Relaxed point defects in PdAs2O6 (P-31m)

Each is one defect in a periodic cell, named by the atoms that it adds and removes. Nearby atoms may have rearranged, and its site needn't be the most stable one. Unless it was free, the lattice is the bulk crystal's, which may come from another functional.

One interstitial Mg atom (As16MgO48Pd8, net moment 2 μB), relaxed in r2SCAN with the lattice free:
73
Lattice="0.0758 0.125 -9.6366 9.6893 0.0183 -0.0761 4.8276 -8.4 0.0711" pbc="T T T"
Pd 7.316 -4.197 -9.607
O 11.203 -2.581 -8.279
O 8.766 -6.78 -8.187
O 13.629 -6.806 -8.222
O 6.345 -5.775 -8.162
O 11.203 -5.735 -8.238
O 4.248 -4.175 -8.211
O 9.07 -4.155 -8.213
O 6.404 -2.549 -8.205
O 3.955 -1.544 -8.205
O 8.738 -1.528 -8.185
O 1.84 0.027 -8.214
O 6.68 -0.004 -8.244
As 12.119 -6.927 -7.212
As 4.856 -5.57 -7.162
As 9.696 -5.557 -7.206
As 4.834 -2.769 -7.208
As 9.72 -2.767 -7.226
As 2.44 -1.363 -7.201
As 7.265 -6.963 -7.142
As 7.282 -1.363 -7.018
O 10.602 -6.795 -6.189
O 8.191 -5.712 -6.154
O 13.025 -5.688 -6.21
O 5.492 -4.141 -6.186
O 10.341 -4.148 -6.203
O 3.333 -2.602 -6.166
O 10.606 -1.499 -6.247
O 3.065 0.046 -6.186
O 7.902 0.088 -6.176
O 5.755 -6.786 -6.101
O 8.211 -2.6 -6.12
O 5.741 -1.522 -6.136
Pd 4.9 -8.316 -4.753
Pd 9.67 -8.308 -4.788
Pd 7.292 -4.172 -4.822
Pd 2.453 -4.14 -4.786
O 8.859 -1.479 -3.602
O 11.518 -8.279 -3.513
O 8.822 -6.745 -3.462
O 6.395 -5.678 -3.474
O 11.249 -5.653 -3.483
O 9.101 -4.103 -3.475
O 6.375 -2.556 -3.544
O 3.999 -1.472 -3.459
O 6.683 -8.324 -3.421
O 3.972 -6.773 -3.389
O 4.251 -4.123 -3.44
O 1.575 -2.568 -3.444
As 7.324 -1.293 -2.703
As 9.758 -2.702 -2.496
As 7.304 -6.898 -2.434
As 12.145 -6.87 -2.441
As 4.894 -5.508 -2.412
As 9.731 -5.5 -2.447
As 4.872 -2.719 -2.437
As 2.474 -1.306 -2.441
O 8.195 -2.47 -1.536
O 5.845 -1.452 -1.476
O 7.896 -8.289 -1.388
O 12.74 -8.34 -1.445
O 5.816 -6.695 -1.413
O 10.645 -6.723 -1.444
O 3.381 -5.678 -1.363
O 8.227 -5.674 -1.433
O 5.522 -4.089 -1.428
O 10.338 -4.08 -1.443
O 3.382 -2.523 -1.41
O 0.948 -1.464 -1.433
Pd 4.93 -8.321 0.031
Pd 9.568 -8.334 0.031
Pd 12.098 -4.182 -0.044
Mg 7.313 -1.416 -0.042
